Relaxed structures from a DFT study of these cases:
- an O vacancy with 2 N in place of 2 O beside it near the interface of amorphous SiO2 on amorphous InGaZnO4 (model 2)
- an O vacancy near the interface of amorphous SiO2 on amorphous InGaZnO4 (model 2)

They can include metastable forms and reference structures, such as a clean host or a free molecule. Learned potentials proposed many of the starting structures, and made any amorphous part.

A periodic cell (Ga20In20N2O147Si35Zn20, charge +4), relaxed in HSE06:
244
Lattice="11 0 0 0 11 0 0 0 26.7144" pbc="T T T"
In 9.055 6.722 0.029
Si 6.338 8.193 0.082
O 3.225 9.169 0.051
In 10.97 9.193 0.278
Zn 9.228 1.391 0.378
O 7.089 6.802 0.582
N 7.303 3.534 0.7
Zn 10.782 3.786 0.798
O 9.54 10.629 1.043
Ga 2.513 10.649 1.113
Zn 2.616 7.615 1.224
O 9.737 7.933 1.542
O 6.092 8.914 1.521
Zn 4.96 2.187 1.582
O 4.185 0.367 1.653
O 4.041 6.398 1.694
Zn 2.194 2.619 1.826
O 1.434 9.299 1.879
O 9.689 2.685 2.066
O 1.15 4.229 2.13
O 1.538 0.922 2.281
In 8.153 9.546 2.317
In 5.83 6.909 2.597
Zn 10.544 0.931 2.697
O 3.756 3.372 2.66
In 7.943 3.643 2.92
Zn 10.671 6.895 2.894
O 1.576 6.987 3.033
O 6.344 2.163 3.083
In 2.941 5.345 3.135
Ga 4.696 10.472 3.216
O 9.521 5.191 3.36
O 7.581 7.898 3.517
O 8.945 0.077 3.651
O 6.831 5.265 3.66
Ga 1.813 8.75 3.713
O 3.69 9 3.706
O 6.474 10.459 3.71
In 10.997 3.741 3.829
Zn 4.7 2.524 4.207
Zn 1.926 0.937 4.436
Ga 7.35 1.047 4.353
O 4.526 6.443 4.354
O 3.956 0.708 4.494
O 0.164 1.837 4.482
Ga 8.451 6.455 4.468
O 10.091 7.403 4.723
O 0.969 10.123 4.685
O 8.448 2.575 4.762
O 1.572 4.767 5.019
Zn 7.023 9.017 5.116
Zn 10.084 10.934 5.224
Ga 5.743 5.318 5.337
O 4.452 3.895 5.492
Ga 3.927 7.865 5.47
O 2.023 7.958 5.58
O 7.045 6.797 5.786
O 5.262 9.125 6.038
O 6.429 1.095 6.14
In 0.407 6.498 6.051
Ga 2.718 3.798 6.195
O 8.47 9.912 6.175
O 2.38 1.972 6.263
O 9.462 5.386 6.413
In 4.478 0.113 6.472
O 6.941 4.363 6.488
Ga 1.187 9.585 6.536
In 9.106 3.313 6.569
O 0.029 0.102 6.931
O 4.414 6.709 6.959
Zn 6.274 2.766 7.321
Ga 7.853 5.885 7.286
O 2.812 10.011 7.257
Ga 0.923 1.621 7.413
Zn 7.776 0.331 7.515
O 10.951 3.201 7.547
Zn 5.942 7.897 7.54
O 10.931 8.443 7.517
Ga 9.104 8.917 7.622
O 1.394 6.226 7.846
O 2.892 4.219 7.973
O 8.171 2.193 8.114
O 7.955 7.576 8.088
Ga 3.255 6.142 8.285
O 4.647 0.631 8.511
Zn 0.585 4.599 8.821
Zn 3.449 2.537 8.855
O 8.363 10.072 8.907
O 1.773 1.453 9.029
O 5.515 3.087 9.025
O 7.442 5.197 9.002
O 5.454 8.745 9.135
In 3.646 9.731 9.146
Ga 0.688 7.621 9.181
O 10.486 6.196 9.451
O 2.621 7.719 9.487
O 4.431 5.871 9.734
Ga 8.674 2.45 9.931
Ga 5.839 4.681 9.874
O 10.094 1.309 10.054
Ga 8.841 5.742 10.091
Zn 9.748 10.431 10.254
In 5.351 1.327 10.444
O 0.164 9.025 10.414
Ga 0.785 1.887 10.502
In 6.985 8.821 10.48
O 1.088 3.745 10.738
O 9.252 4.033 10.691
O 3.752 2.59 10.82
O 3.378 10.538 10.993
O 7.359 1.891 11.115
Ga 3.883 7.024 11.15
O 8.142 7.029 11.189
O 5.966 10.556 11.373
Ga 2.778 3.846 11.636
O 6.157 4.703 11.668
O 8.588 9.656 11.692
In 1.553 9.954 11.745
O 5.496 7.806 11.894
O 0.936 0.992 12.081
Zn 10.608 4.482 12.083
O 3.15 5.592 12.175
O 2.862 8.196 12.244
O 10.931 6.334 12.4
In 9.708 7.991 12.409
Zn 7.077 3.288 12.624
In 7.438 0.226 12.68
In 4.402 9.646 12.742
In 6.841 6.301 12.834
Zn 1.571 6.956 13.097
O 2.562 3.379 13.388
O 0.404 8.944 13.353
O 6.185 1.877 13.57
O 8.16 4.604 13.598
O 10.428 3.36 13.716
O 2.479 10.421 13.776
O 8.969 0.582 13.903
In 1.032 1.967 13.914
O 8.296 7.424 13.909
O 5.697 10.492 14.132
In 3.525 4.968 14.267
O 5.338 6.112 14.381
Si 1.206 9.789 14.525
Si 9.226 3.967 14.666
Si 5.642 0.982 14.82
O 2.204 6.434 14.963
O 0.201 10.99 14.992
Si 9.557 10.874 15.195
O 4.169 1.423 15.303
Si 8.219 7.998 15.431
O 9.072 9.353 15.362
O 8.392 2.899 15.531
O 4.069 8.117 15.578
O 1.704 2.387 15.742
Si 5.35 7.133 15.683
O 6.629 8.085 15.734
O 9.876 4.965 15.77
O 1.518 8.849 15.778
Si 2.564 7.651 16.002
O 6.633 1.066 16.097
O 3.94 3.898 16.147
Si 3.205 2.339 16.207
O 9.212 0.639 16.563
Si 8.027 1.733 16.581
O 8.811 7.119 16.619
O 5.17 6.122 16.93
Si 9.412 5.718 17.129
Si 4.698 4.665 17.433
O 2.559 7.296 17.554
O 3.217 1.94 17.754
O 5.947 3.809 17.908
O 8.305 4.911 17.977
O 7.975 2.287 18.089
O 10.62 6.045 18.135
O 0.826 0.716 18.345
Si 7.42 3.713 18.578
O 3.629 4.768 18.61
Si 2.067 1.678 18.852
Si 2.574 7.809 19.088
O 9.859 9.707 19.073
O 2.978 9.359 19.24
O 1.413 3.05 19.394
Si 10.884 10.946 19.426
Si 10.876 6.474 19.673
O 1.135 7.467 19.711
O 2.903 0.913 20.022
O 3.641 6.993 19.961
Si 3.779 5.407 20.096
O 9.988 1.045 20.24
O 7.358 3.764 20.196
O 9.67 7.346 20.332
Si 9.273 8.908 20.396
Si 2.539 10.389 20.416
O 0.13 5.112 20.523
O 0.944 10.323 20.491
O 5.256 5.208 20.639
Si 1.262 3.968 20.707
O 7.672 8.973 20.748
O 2.67 4.705 21.028
Si 6.336 4.277 21.331
Si 9.423 0.449 21.633
O 9.807 9.846 21.65
O 7.801 0.454 21.737
O 3.128 10.002 21.857
O 0.924 2.996 21.953
Si 7.259 9.937 22.001
O 5.57 3.065 22.069
O 5.683 9.877 22.203
O 7.055 5.212 22.434
O 10.068 1.253 22.862
Si 4.313 10.39 22.853
O 4.35 0.981 23.094
Si 0.224 2.308 23.199
Si 4.969 2.408 23.391
O 7.961 9.559 23.443
O 9.207 5.591 23.796
Si 7.601 5.661 23.844
O 3.807 3.342 24.111
O 10.554 3.437 24.134
O 1.282 1.541 24.175
O 7.395 7.19 24.321
O 4.078 9.719 24.297
O 0.769 5.795 24.365
O 6.142 2.327 24.519
Si 10.425 4.947 24.579
O 2.852 7.419 24.729
Si 8.14 8.601 24.675
O 6.973 4.75 25.045
Si 1.861 6.355 25.416
O 9.61 8.274 25.371
Si 3.792 8.58 25.374
Si 6.432 3.387 25.715
Si 3.451 3.599 25.652
Si 1.216 1.456 25.773
O 5.129 7.799 25.841
O 2.703 4.999 25.907
O 7.337 9.18 25.98
O 10.007 4.997 26.2
O 2.512 2.397 26.345
O 1.336 10.939 26.331
O 10.924 2.132 26.443
O 4.9 3.397 26.486
N 7.692 2.586 26.681
O 1.128 7.123 26.655

A periodic cell (Ga20In20N2O147Si35Zn20, charge +4, net moment 2 μB), relaxed in HSE06:
244
Lattice="11 0 0 0 11 0 0 0 26.7144" pbc="T T T"
N 7.497 2.767 0.104
In 9.016 6.686 0.069
Si 6.317 8.231 0.083
O 3.212 9.195 0.052
In 10.914 9.228 0.289
Zn 9.106 1.491 0.379
O 7.045 6.833 0.599
Zn 10.757 3.792 0.809
N 7.631 3.799 0.863
O 9.47 10.693 1.026
Ga 2.5 10.664 1.112
Zn 2.595 7.625 1.211
O 9.713 7.943 1.55
O 6.071 8.959 1.517
O 4.184 0.4 1.644
Zn 5.066 2.192 1.564
O 4.038 6.422 1.684
Zn 2.24 2.622 1.805
O 1.404 9.314 1.872
O 9.67 2.687 2.088
O 1.164 4.219 2.122
O 1.538 0.942 2.275
In 8.12 9.587 2.316
O 3.805 3.393 2.608
In 5.831 6.92 2.591
Zn 10.531 0.946 2.673
Zn 10.658 6.917 2.91
O 1.565 6.995 3.034
O 6.375 2.19 3.125
In 7.965 3.667 3.063
In 2.947 5.356 3.117
Ga 4.688 10.493 3.203
O 9.543 5.195 3.408
O 7.564 7.928 3.515
O 8.938 0.093 3.663
O 6.85 5.315 3.722
Ga 1.801 8.762 3.704
O 3.674 9.027 3.696
O 6.462 10.479 3.715
In 0.034 3.746 3.834
Zn 4.694 2.554 4.188
O 4.522 6.474 4.34
Zn 1.928 0.942 4.422
Ga 7.349 1.048 4.385
O 3.955 0.734 4.484
O 0.171 1.839 4.481
Ga 8.426 6.491 4.477
O 10.072 7.42 4.74
O 0.965 10.134 4.684
O 8.463 2.561 4.838
O 1.573 4.776 5.026
Zn 7.014 9.04 5.124
Zn 10.091 10.97 5.223
Ga 5.703 5.375 5.393
O 4.431 3.924 5.471
Ga 3.919 7.891 5.455
O 2.02 7.97 5.577
O 7.048 6.855 5.825
O 5.242 9.146 6.037
In 0.398 6.51 6.059
O 6.421 1.105 6.157
Ga 2.715 3.802 6.202
O 8.463 9.928 6.187
O 2.398 1.97 6.273
In 4.459 0.142 6.469
O 6.916 4.409 6.505
O 9.472 5.395 6.463
Ga 1.185 9.592 6.533
In 9.143 3.329 6.617
O 0.03 0.11 6.936
O 4.434 6.691 6.929
Zn 6.292 2.787 7.321
Ga 7.858 5.904 7.309
O 2.805 10.024 7.26
Ga 0.946 1.612 7.424
Zn 7.772 0.343 7.527
Zn 5.95 7.911 7.525
O 10.934 8.447 7.516
O 10.991 3.203 7.563
Ga 9.108 8.931 7.628
O 1.413 6.237 7.839
O 2.9 4.222 7.98
O 8.18 2.206 8.129
O 7.976 7.587 8.132
Ga 3.275 6.144 8.276
O 4.653 0.634 8.514
Zn 0.621 4.606 8.83
Zn 3.465 2.538 8.861
O 8.371 10.088 8.916
O 1.792 1.444 9.04
O 5.527 3.088 9.028
O 7.462 5.194 9.018
O 5.464 8.743 9.127
In 3.659 9.736 9.142
Ga 0.706 7.628 9.178
O 10.517 6.197 9.466
O 2.644 7.72 9.48
O 4.453 5.875 9.723
Ga 8.684 2.454 9.946
Ga 5.855 4.68 9.879
O 10.104 1.313 10.059
Ga 8.866 5.746 10.097
Zn 9.765 10.433 10.259
In 5.364 1.323 10.447
O 0.189 9.037 10.402
Ga 0.796 1.887 10.504
In 7.006 8.816 10.465
O 1.103 3.744 10.742
O 9.268 4.036 10.7
O 3.767 2.586 10.825
O 3.397 10.537 10.995
O 7.368 1.892 11.124
Ga 3.896 7.023 11.14
O 8.155 7.026 11.197
O 5.986 10.55 11.368
Ga 2.792 3.842 11.638
O 6.154 4.699 11.677
O 8.605 9.652 11.694
In 1.57 9.954 11.745
O 5.508 7.803 11.887
O 0.947 0.989 12.082
Zn 10.623 4.482 12.087
O 3.163 5.59 12.168
O 2.875 8.193 12.237
O 10.937 6.333 12.409
In 9.712 7.988 12.424
Zn 7.076 3.285 12.632
In 7.451 0.221 12.68
In 4.42 9.639 12.734
In 6.845 6.3 12.833
Zn 1.584 6.952 13.085
O 0.412 8.942 13.35
O 2.569 3.377 13.389
O 6.187 1.868 13.571
O 8.162 4.603 13.597
O 10.433 3.359 13.716
O 2.49 10.412 13.776
O 8.981 0.592 13.901
In 1.035 1.966 13.91
O 8.294 7.423 13.916
O 5.712 10.479 14.132
In 3.537 4.963 14.263
O 5.345 6.11 14.386
Si 1.214 9.783 14.523
Si 9.229 3.966 14.662
Si 5.649 0.969 14.821
O 2.212 6.428 14.948
O 0.209 10.983 14.993
Si 9.565 10.879 15.193
O 4.173 1.401 15.303
Si 8.223 8 15.437
O 9.062 9.363 15.354
O 8.393 2.898 15.526
O 4.075 8.104 15.598
O 1.706 2.373 15.738
Si 5.355 7.12 15.696
O 9.879 4.964 15.766
O 6.636 8.067 15.759
O 1.524 8.841 15.775
Si 2.563 7.636 15.997
O 6.64 1.061 16.098
O 3.946 3.876 16.14
Si 3.207 2.319 16.202
O 9.221 0.643 16.562
Si 8.033 1.733 16.578
O 8.848 7.136 16.619
O 5.169 6.1 16.935
Si 9.41 5.718 17.122
Si 4.689 4.644 17.432
O 2.533 7.256 17.543
O 3.21 1.915 17.748
O 5.93 3.787 17.928
O 8.271 4.925 17.942
O 7.983 2.295 18.085
O 10.609 6.008 18.149
O 0.805 0.698 18.343
Si 7.417 3.718 18.569
O 3.601 4.746 18.593
Si 2.056 1.652 18.843
Si 2.557 7.774 19.074
O 9.848 9.683 19.07
O 2.944 9.33 19.204
O 1.406 3.026 19.384
Si 10.863 10.929 19.424
Si 10.865 6.44 19.685
O 1.131 7.425 19.72
O 3.637 6.969 19.944
O 2.892 0.877 20.008
Si 3.757 5.381 20.079
O 9.956 1.02 20.24
O 7.385 3.789 20.189
O 9.668 7.323 20.342
Si 9.268 8.886 20.395
Si 2.519 10.353 20.391
O 0.111 5.074 20.534
O 0.925 10.305 20.486
O 5.231 5.158 20.611
Si 1.25 3.936 20.702
O 7.665 8.944 20.733
O 2.653 4.684 21.019
Si 6.354 4.297 21.317
Si 9.398 0.43 21.639
O 9.793 9.829 21.651
O 7.776 0.407 21.767
O 3.121 9.925 21.815
O 0.932 2.945 21.938
Si 7.25 9.878 22.005
O 5.66 3.07 22.102
O 5.676 9.798 22.221
O 7.033 5.303 22.386
Si 4.293 10.346 22.812
O 4.33 0.953 22.937
O 10.029 1.267 22.857
Si 0.22 2.289 23.195
Si 4.977 2.335 23.334
O 7.962 9.456 23.426
O 9.183 5.505 23.763
Si 7.585 5.627 23.83
O 3.843 3.276 24.086
O 10.625 3.448 24.137
O 1.251 1.494 24.175
O 0.749 5.848 24.329
O 4.032 9.769 24.292
O 7.426 7.119 24.43
O 6.13 2.121 24.494
Si 10.437 4.957 24.567
O 2.843 7.452 24.713
Si 8.149 8.564 24.703
O 6.88 4.643 24.934
Si 1.855 6.373 25.387
O 9.614 8.257 25.406
Si 3.769 8.617 25.367
Si 6.367 3.268 25.582
Si 3.445 3.591 25.611
Si 1.169 1.462 25.778
O 2.71 5.001 25.821
O 5.119 7.852 25.82
O 7.34 9.191 25.979
O 10.038 5.022 26.185
O 2.485 2.412 26.317
O 1.299 10.95 26.349
O 10.87 2.136 26.444
O 4.913 3.416 26.433
O 1.143 7.108 26.652

A periodic cell (Ga20In20N2O147Si35Zn20, charge +3, net moment 1 μB), relaxed in HSE06:
244
Lattice="11 0 0 0 11 0 0 0 26.7144" pbc="T T T"
Si 6.39 8.313 0.047
O 3.353 9.092 0.116
N 7.612 2.796 0.174
In 8.526 5.929 0.226
In 10.854 8.843 0.258
Zn 9.133 1.402 0.405
O 6.719 6.818 0.645
Zn 10.859 3.635 0.7
N 7.814 3.935 0.901
Ga 2.507 10.559 1.076
O 9.546 10.553 1.114
Zn 2.619 7.549 1.199
O 9.631 7.39 1.293
O 6.098 9.14 1.413
Zn 5.135 2.141 1.533
O 4.178 0.37 1.642
Zn 2.307 2.512 1.737
O 3.994 6.327 1.708
O 1.354 9.201 1.815
O 9.843 2.546 2.093
O 1.21 4.111 2.083
O 1.575 0.844 2.267
In 8.02 9.651 2.3
Zn 10.582 0.73 2.567
O 3.834 3.317 2.595
In 5.762 6.893 2.569
Zn 10.639 6.695 2.784
In 8.036 3.553 2.992
O 1.528 6.899 3.031
O 6.4 2.13 3.13
In 2.897 5.256 3.113
Ga 4.672 10.436 3.18
O 7.514 7.925 3.421
O 9.562 5.039 3.497
O 6.87 5.269 3.625
O 8.904 0.082 3.672
Ga 1.751 8.657 3.66
O 3.64 8.958 3.675
In 0.068 3.57 3.772
O 6.427 10.438 3.758
Zn 4.704 2.483 4.16
Zn 1.959 0.813 4.318
Ga 8.391 6.479 4.327
Ga 7.345 1.012 4.414
O 4.526 6.415 4.373
O 3.939 0.674 4.461
O 0.252 1.718 4.546
O 0.948 10.042 4.636
O 10.05 7.312 4.652
O 8.501 2.517 4.846
O 1.625 4.676 4.986
Zn 6.993 8.986 5.138
Zn 10.098 0.036 5.201
Ga 5.794 5.292 5.26
O 4.53 3.844 5.492
Ga 3.892 7.845 5.462
O 1.979 7.887 5.603
O 7.082 6.82 5.718
O 5.207 9.13 6.044
In 0.31 6.503 6.114
O 6.384 1.114 6.165
Ga 2.782 3.76 6.158
O 8.424 9.948 6.176
O 2.546 1.922 6.352
In 4.411 0.155 6.471
O 6.987 4.403 6.452
Ga 1.163 9.549 6.484
In 9.146 3.37 6.603
O 9.529 5.418 6.776
O 0.039 0.066 6.918
O 4.33 6.761 7.005
O 2.762 10.03 7.249
Zn 6.263 2.822 7.281
Ga 7.801 5.952 7.273
Ga 0.997 1.544 7.358
O 0.033 3.127 7.448
O 10.872 8.424 7.431
Zn 7.757 0.379 7.512
Zn 5.824 7.966 7.597
Ga 9.055 8.944 7.615
O 2.85 4.266 7.94
O 1.202 6.198 8.04
O 8.159 2.253 8.111
O 7.82 7.66 8.067
Ga 3.155 6.231 8.319
O 4.612 0.65 8.532
Zn 0.883 4.365 8.698
Zn 3.477 2.544 8.819
O 8.358 10.125 8.906
O 1.768 1.516 9.035
O 5.485 3.135 8.981
O 7.339 5.302 9.005
Ga 0.66 7.82 9.192
O 5.374 8.779 9.223
In 3.564 9.795 9.17
O 2.589 7.801 9.437
O 4.32 5.888 9.768
Ga 8.645 2.584 9.91
Ga 5.761 4.719 9.879
O 10.18 7.055 9.92
Ga 8.76 5.931 10.027
O 10.046 1.436 10.108
O 0.462 9.499 10.128
Zn 9.799 10.515 10.187
In 5.31 1.333 10.468
Ga 0.76 1.945 10.489
O 9.326 4.219 10.5
In 6.994 8.881 10.463
O 1.104 3.815 10.692
O 3.765 2.675 10.803
O 3.477 10.65 11.042
O 7.339 2.008 11.101
Ga 3.856 7.077 11.176
O 7.927 7.054 11.24
O 6.046 10.601 11.394
Ga 2.784 3.912 11.635
O 8.671 9.685 11.641
O 6.039 4.743 11.688
In 1.595 10.092 11.759
Zn 10.576 4.549 12.008
O 5.415 7.867 11.969
O 0.954 1.103 12.086
O 3.107 5.657 12.213
O 2.803 8.27 12.202
In 9.655 7.934 12.32
In 7.517 0.299 12.635
Zn 6.978 3.345 12.631
O 10.891 6.325 12.57
In 4.42 9.678 12.763
In 6.745 6.346 12.869
Zn 1.546 7.035 13.105
O 0.357 9.001 13.298
O 2.544 3.418 13.38
O 6.179 1.88 13.556
O 8.101 4.661 13.565
O 10.374 3.427 13.664
O 2.45 10.45 13.793
O 8.989 0.706 13.893
In 0.974 2.051 13.908
O 8.24 7.488 13.903
O 5.684 10.51 14.179
In 3.468 5 14.296
O 5.286 6.125 14.445
Si 1.152 9.81 14.499
Si 9.184 4.043 14.624
Si 5.633 1.01 14.823
O 0.168 0.016 15.001
O 2.172 6.473 14.979
Si 9.524 10.961 15.193
O 4.154 1.476 15.279
O 8.938 9.479 15.334
Si 8.189 8.067 15.417
O 8.353 2.983 15.508
O 1.662 2.436 15.729
O 9.841 5.033 15.733
Si 5.307 7.145 15.748
O 4.035 8.143 15.652
O 6.611 8.056 15.806
O 1.465 8.869 15.757
Si 2.513 7.681 16.026
O 6.61 1.157 16.114
Si 3.163 2.346 16.198
O 3.879 3.914 16.196
O 9.191 0.742 16.557
Si 8.006 1.836 16.583
O 8.915 7.25 16.581
O 5.1 6.138 16.994
Si 9.382 5.799 17.086
Si 4.636 4.675 17.481
O 2.459 7.301 17.574
O 3.133 1.853 17.715
O 8.17 5.058 17.853
O 5.889 3.824 17.959
O 7.988 2.426 18.088
O 10.552 6.003 18.168
O 0.682 0.729 18.426
Si 7.39 3.845 18.563
O 3.593 4.755 18.68
Si 1.985 1.66 18.831
Si 2.484 7.785 19.117
O 9.83 9.657 19.159
O 1.395 3.084 19.304
O 2.832 9.349 19.25
Si 10.776 10.948 19.532
Si 10.805 6.408 19.715
O 1.07 7.394 19.766
O 2.835 0.91 19.998
O 3.582 6.989 19.978
O 7.392 4.019 20.178
Si 3.714 5.404 20.164
O 9.797 0.956 20.37
O 9.612 7.285 20.387
Si 2.462 10.401 20.431
O 0.049 5.027 20.541
Si 9.235 8.855 20.471
O 0.871 10.384 20.594
Si 1.212 3.904 20.678
O 5.157 5.201 20.788
O 7.628 8.938 20.763
O 2.58 4.691 21.057
Si 6.414 4.451 21.392
Si 9.359 0.352 21.817
O 0.926 2.784 21.807
O 9.768 9.751 21.761
O 3.117 10.002 21.829
O 7.756 0.258 22.092
Si 7.207 9.71 22.14
O 5.913 3.146 22.197
O 5.625 9.659 22.322
O 7.078 5.506 22.451
O 4.531 0.98 22.824
Si 4.292 10.386 22.835
O 10.053 1.264 22.954
Si 0.367 2.182 23.174
Si 5.158 2.332 23.346
O 7.842 9.003 23.457
O 9.337 5.064 23.565
Si 7.828 5.509 23.855
O 1.389 1.306 24.087
O 3.973 3.233 24.053
O 0.138 3.42 24.166
O 0.814 5.932 24.261
O 3.884 9.938 24.328
Si 10.623 4.876 24.515
O 6.248 2.065 24.551
O 2.993 7.457 24.7
O 8.07 6.838 24.806
Si 8.508 8.472 24.791
O 7.005 4.582 24.925
O 10.048 8.682 25.099
Si 1.964 6.374 25.315
Si 3.837 8.692 25.342
Si 6.505 3.22 25.64
Si 3.536 3.564 25.566
O 5.346 8.153 25.565
Si 1.271 1.358 25.701
O 2.816 4.99 25.71
O 10.168 4.898 26.092
O 7.712 9.002 26.12
O 2.529 2.416 26.251
O 1.495 10.895 26.293
O 10.919 1.962 26.36
O 4.997 3.388 26.42
O 1.266 7.042 26.608

A periodic cell (Ga20In20N2O147Si35Zn20, charge +2), relaxed in HSE06:
244
Lattice="11 0 0 0 11 0 0 0 26.7144" pbc="T T T"
Si 6.363 8.232 0.017
N 7.501 2.676 0.095
O 3.235 8.895 0.142
Zn 9.015 1.474 0.225
In 8.475 5.689 0.305
In 10.763 8.609 0.304
O 6.712 6.764 0.629
Zn 0.001 3.554 0.791
N 7.359 3.929 0.893
O 9.388 10.608 0.99
Ga 2.338 10.356 1.096
Zn 2.754 7.276 1.174
O 9.721 7.056 1.314
Zn 5.386 4.455 1.365
O 6.036 9.057 1.394
Zn 3.013 1.98 1.537
O 3.913 0.2 1.647
O 4.199 6.072 1.713
O 1.077 9.198 1.866
O 1.45 0.934 2.19
O 9.82 2.601 2.187
Zn 10.499 0.661 2.308
O 0.976 4.478 2.252
In 7.916 9.858 2.289
O 3.9 3.422 2.358
Zn 0.034 6.304 2.521
In 5.83 7.136 2.61
In 7.951 3.58 2.889
O 1.857 6.943 2.945
Ga 4.604 10.543 3.222
In 2.953 5.157 3.273
O 6.473 5.168 3.304
O 7.699 8.028 3.321
O 6.604 2.224 3.571
O 8.97 0.135 3.658
O 9.326 4.94 3.701
Ga 1.639 8.655 3.692
O 6.394 10.477 3.745
In 10.977 3.536 3.834
O 3.532 9.121 3.752
Zn 4.777 2.594 3.924
Zn 1.949 0.785 4.107
Ga 8.71 6.673 4.194
O 3.914 0.859 4.434
O 4.679 6.781 4.377
O 10.444 7.228 4.425
Ga 7.459 0.988 4.613
O 0.908 10.127 4.607
O 0.641 1.962 4.888
O 4.157 4.182 4.983
Ga 5.758 5.384 5.033
Zn 6.999 8.967 5.132
Zn 10.197 0.502 5.197
O 1.472 4.783 5.151
O 8.887 2.152 5.283
O 7.342 6.822 5.471
Ga 3.87 8.06 5.484
O 1.948 7.971 5.616
In 0.379 6.461 6.12
O 5.24 9.271 6.081
Ga 2.751 3.885 6.2
O 8.332 10.02 6.177
O 6.385 1.175 6.277
O 6.69 4.533 6.375
Ga 1.118 9.629 6.44
In 4.404 0.317 6.475
O 2.878 2.088 6.714
In 9.413 3.33 6.827
O 0.077 0.162 6.946
O 9.525 5.39 6.852
O 4.287 6.941 7.01
Ga 7.752 5.946 7.124
O 2.738 10.172 7.193
Zn 6.387 2.9 7.321
Ga 1.187 1.524 7.41
O 10.808 8.486 7.396
Zn 7.729 0.418 7.563
Zn 5.786 8.079 7.641
Ga 8.988 8.98 7.561
O 0.255 3.124 7.661
O 7.743 7.666 7.928
O 2.943 4.451 7.962
O 1.153 6.253 8.09
O 8.177 2.324 8.211
Ga 3.146 6.4 8.333
O 4.705 0.605 8.587
Zn 3.518 2.595 8.759
Zn 1.021 4.455 8.816
O 7.324 5.322 8.926
O 8.327 10.117 8.923
O 5.493 3.175 8.977
O 1.858 1.411 9.141
Ga 0.595 7.901 9.134
In 3.552 9.857 9.142
O 2.498 7.976 9.294
O 5.326 8.745 9.338
Ga 5.748 4.777 9.842
O 4.318 5.995 9.797
O 10.129 7.128 9.926
Ga 8.637 2.628 10.001
Ga 8.723 5.967 9.951
O 10.038 1.476 10.184
O 0.376 9.505 10.205
Zn 9.757 10.562 10.198
In 5.293 1.336 10.481
Ga 0.782 1.933 10.499
O 9.3 4.281 10.523
In 6.986 8.923 10.499
O 1.123 3.81 10.748
O 3.798 2.726 10.786
O 3.489 10.665 11.067
O 7.324 2.022 11.16
O 7.906 7.07 11.206
Ga 3.986 7.049 11.298
O 6.045 10.627 11.447
Ga 2.803 3.895 11.673
O 6.051 4.795 11.661
O 8.658 9.708 11.669
In 1.612 10.091 11.745
Zn 10.569 4.566 12.003
O 0.97 1.098 12.112
O 5.471 7.888 12.105
In 9.703 7.941 12.202
O 2.836 8.247 12.157
O 3.158 5.631 12.268
O 10.924 6.333 12.543
Zn 6.913 3.368 12.635
In 7.518 0.32 12.678
In 4.43 9.71 12.779
In 6.812 6.349 12.889
Zn 1.573 7.037 13.089
O 0.4 8.979 13.297
O 2.569 3.387 13.415
O 6.174 1.908 13.615
O 8.086 4.647 13.584
O 10.373 3.432 13.661
O 2.491 10.419 13.798
O 9.019 0.706 13.912
In 0.967 2.052 13.916
O 8.326 7.476 13.882
O 5.707 10.517 14.211
In 3.487 4.976 14.324
O 5.319 6.07 14.463
Si 1.185 9.788 14.496
Si 9.18 4.025 14.625
Si 5.64 1.009 14.863
O 2.189 6.461 14.975
O 0.196 10.988 15.006
Si 9.554 10.943 15.201
O 4.153 1.444 15.323
O 8.95 9.472 15.349
Si 8.237 8.041 15.395
O 8.363 2.955 15.507
O 1.649 2.408 15.748
O 9.84 5.005 15.742
O 4.071 8.102 15.675
Si 5.341 7.097 15.753
O 6.655 7.997 15.781
O 1.506 8.858 15.764
Si 2.539 7.658 16.03
O 6.623 1.141 16.152
Si 3.148 2.316 16.221
O 3.867 3.883 16.218
O 9.22 0.726 16.567
Si 8.031 1.815 16.59
O 8.959 7.239 16.578
O 5.12 6.1 17.01
Si 9.374 5.775 17.089
Si 4.637 4.641 17.493
O 2.458 7.258 17.573
O 3.116 1.809 17.735
O 8.131 5.055 17.831
O 5.88 3.771 17.962
O 8.022 2.42 18.088
O 10.528 5.94 18.193
O 0.665 0.681 18.45
Si 7.387 3.824 18.554
O 3.584 4.723 18.684
Si 1.971 1.608 18.853
Si 2.466 7.738 19.117
O 2.799 9.305 19.243
O 9.818 9.604 19.173
O 1.388 3.039 19.312
Si 10.755 10.899 19.554
Si 10.789 6.355 19.735
O 1.051 7.344 19.763
O 2.821 0.852 20.017
O 3.558 6.949 19.991
O 7.387 3.983 20.164
Si 3.699 5.363 20.172
O 9.761 0.904 20.377
O 9.601 7.238 20.408
Si 2.443 10.34 20.445
Si 9.217 8.807 20.488
O 0.041 4.976 20.561
O 0.852 10.341 20.616
Si 1.201 3.848 20.693
O 5.15 5.166 20.775
O 7.608 8.888 20.767
O 2.57 4.641 21.064
Si 6.397 4.393 21.379
Si 9.319 0.309 21.83
O 0.912 2.706 21.797
O 9.75 9.713 21.769
O 3.104 9.886 21.823
O 7.72 0.189 22.11
O 5.865 3.073 22.138
Si 7.187 9.633 22.163
O 7.082 5.444 22.415
O 5.608 9.562 22.378
O 4.481 0.885 22.75
Si 4.258 10.295 22.85
O 10.001 1.249 22.951
Si 0.351 2.119 23.175
Si 5.076 2.258 23.273
O 7.862 8.908 23.442
O 9.303 4.9 23.565
Si 7.806 5.399 23.839
O 3.837 3.145 23.899
O 1.327 1.194 24.08
O 0.215 3.374 24.16
O 0.672 5.93 24.265
O 3.828 9.866 24.349
O 6.108 1.977 24.504
Si 10.573 4.775 24.542
O 2.906 7.395 24.658
O 6.956 4.461 24.834
O 8.05 6.729 24.779
Si 8.484 8.347 24.789
O 10.021 8.554 25.129
Si 1.875 6.311 25.274
Si 3.757 8.602 25.347
Si 3.461 3.512 25.419
Si 6.441 3.116 25.6
O 2.695 4.909 25.594
O 5.269 8.07 25.574
Si 1.258 1.279 25.704
O 10.147 4.735 26.113
O 7.663 8.929 26.077
O 2.549 2.326 26.173
O 4.912 3.546 26.215
O 1.492 10.81 26.261
O 10.936 1.916 26.403
O 1.276 6.913 26.648
